Relaxed surfaces of Ni5Si (Cmmm)

Miller indices refer to the conventional cell with roughly a = 3.6 Å, b = 10.3 Å, c = 3.5 Å. A slab's termination, or an adsorbate's site, needn't be the most stable one. Unless it was free, the lattice is the bulk crystal's, which may come from another functional.

A (131) slab (30 Ni and 6 Si atoms, net moment 12.5 μB), relaxed in r2SCAN:
36
Lattice="4.9454 0 0 1.2093 6.3293 0 0 0 24.0407" pbc="T T F"
Ni 1.239 0.638 7.04
Ni 3.749 0.631 7.025
Si 1.24 4.877 7.034
Ni 3.706 4.872 7.006
Ni 2.486 2.78 7.053
Ni 4.948 2.797 7.057
Ni 2.503 1.326 9.03
Ni 4.972 1.346 9.037
Ni 1.261 3.426 9.027
Si 3.727 3.429 9.004
Ni 2.485 5.506 8.999
Ni 4.952 5.521 9.008
Si 1.27 1.98 11.018
Ni 3.744 1.99 11.015
Ni 2.498 4.084 11.01
Ni 4.967 4.066 10.997
Ni 1.249 6.213 11.023
Ni 3.724 6.235 11.046
Ni 1.273 0.526 13.025
Si 3.747 0.537 13.023
Ni 2.502 2.61 12.995
Ni 4.978 2.633 13.018
Ni 1.259 4.779 13.044
Ni 3.729 4.761 13.031
Ni 2.514 1.191 15.011
Ni 4.991 1.17 15.004
Ni 1.275 3.324 15.032
Ni 3.741 3.34 15.041
Si 2.499 5.416 15.037
Ni 4.966 5.419 15.014
Ni 1.269 1.885 17.015
Ni 3.778 1.879 17.001
Ni 2.521 3.974 17.035
Si 4.986 3.968 17.007
Ni 1.279 6.049 16.983
Ni 3.741 6.066 16.988

A (151) slab (70 Ni and 14 Si atoms, net moment 28.6 μB), relaxed in r2SCAN:
84
Lattice="4.9454 0 0 2.3827 16.0643 0 0 0 25.0318" pbc="T T F"
Ni 4.895 14.06 7.118
Si 2.402 14.37 7.147
Ni 1.271 0.158 7.602
Ni 3.714 0.166 7.59
Ni 2.45 8.239 7.598
Ni 4.924 8.261 7.611
Ni 2.482 2.225 8.13
Ni 4.951 2.2 8.124
Ni 3.665 10.272 8.135
Ni 6.167 10.27 8.127
Ni 2.434 12.369 8.323
Ni 3.723 4.222 8.54
Si 1.249 4.23 8.579
Si 4.909 12.247 8.554
Ni 2.46 6.232 9.001
Ni 4.969 6.224 8.956
Ni 3.668 14.301 9.135
Ni 6.124 14.311 9.155
Ni 3.701 8.285 9.631
Ni 6.164 8.301 9.635
Ni 2.503 0.308 9.703
Ni 4.969 0.307 9.711
Ni 1.254 2.325 10.189
Si 3.727 2.328 10.167
Ni 4.918 10.325 10.199
Si 2.443 10.362 10.165
Ni 2.495 4.335 10.63
Ni 4.954 4.362 10.637
Ni 3.663 12.375 10.604
Ni 6.162 12.355 10.585
Ni 1.241 6.42 11.163
Ni 3.71 6.403 11.155
Ni 2.426 14.441 11.241
Ni 4.897 14.454 11.266
Si 4.931 8.446 11.716
Ni 2.466 8.461 11.7
Si 1.264 0.416 11.783
Ni 3.736 0.411 11.791
Ni 4.958 2.441 12.239
Ni 3.679 10.483 12.247
Ni 2.491 2.452 12.272
Ni 6.158 10.497 12.27
Ni 1.245 4.518 12.76
Ni 3.724 4.529 12.793
Ni 4.906 12.538 12.762
Ni 2.44 12.551 12.785
Si 2.472 6.554 13.249
Ni 4.946 6.559 13.241
Ni 3.652 14.574 13.332
Si 6.133 14.588 13.316
Ni 3.693 8.594 13.791
Ni 6.167 8.581 13.766
Ni 2.495 0.551 13.869
Ni 4.971 0.568 13.877
Ni 1.241 2.636 14.401
Ni 3.727 2.608 14.395
Ni 2.456 10.66 14.428
Ni 4.902 10.68 14.447
Ni 2.482 4.646 14.843
Ni 6.146 12.71 14.833
Si 4.954 4.642 14.865
Si 3.675 12.672 14.867
Ni 1.233 6.662 15.329
Ni 3.712 6.664 15.321
Ni 2.417 14.75 15.401
Ni 4.9 14.734 15.397
Ni 2.451 8.734 15.897
Ni 4.94 8.724 15.877
Ni 1.276 0.738 16.03
Ni 3.712 0.746 16.076
Si 2.487 2.74 16.453
Ni 4.958 2.748 16.492
Si 6.155 10.787 16.478
Ni 3.685 10.666 16.709
Ni 1.254 4.745 16.902
Ni 3.73 4.771 16.908
Ni 2.454 12.763 16.896
Ni 4.897 12.764 16.905
Ni 2.465 6.813 17.43
Ni 4.967 6.805 17.442
Ni 3.669 14.796 17.434
Ni 6.14 14.773 17.421
Si 3.717 8.665 17.885
Ni 6.169 8.975 17.914

A (001) slab (15 Ni and 3 Si atoms, net moment 5.8 μB), relaxed in r2SCAN with the first 6 atoms held:
18
Lattice="3.5096 0 0 1.7548 5.1288 0 0 0 22.6904" pbc="T T F"
Ni 0 0 10.474
Ni 1.755 1.696 10.474
Ni 3.51 3.433 10.474
Si 1.755 0 12.216
Ni 3.51 1.673 12.216
Ni 1.755 3.456 12.216
Ni 0 0 7.041
Ni 1.755 1.689 7.078
Ni 3.51 3.439 7.078
Si 1.755 0 8.718
Ni 3.51 1.681 8.73
Ni 1.755 3.448 8.73
Ni 0 0 13.909
Ni 1.755 1.718 13.984
Ni 3.51 3.411 13.984
Si 1.755 0 15.633
Ni 3.51 1.558 15.711
Ni 1.755 3.57 15.711

A (010) slab (15 Ni and 3 Si atoms, net moment 5.9 μB), relaxed in r2SCAN with the first 6 atoms held:
18
Lattice="3.4841 0 0 0 3.5096 0 0 0 27.6931" pbc="T T F"
Si 1.742 0 12.119
Ni 0 1.755 12.119
Ni 0 0 13.814
Ni 1.742 1.755 13.792
Ni 1.742 0 15.574
Ni 0 1.755 15.552
Ni 0 0 6.926
Si 1.742 1.755 7.145
Ni 1.742 0 8.669
Ni 0 1.755 8.688
Ni 0 0 10.423
Ni 1.742 1.755 10.457
Si 1.742 1.755 17.244
Ni 0 0 17.254
Ni 1.742 0 18.946
Ni 0 1.755 18.986
Ni 0 0 20.637
Ni 1.742 1.755 20.675
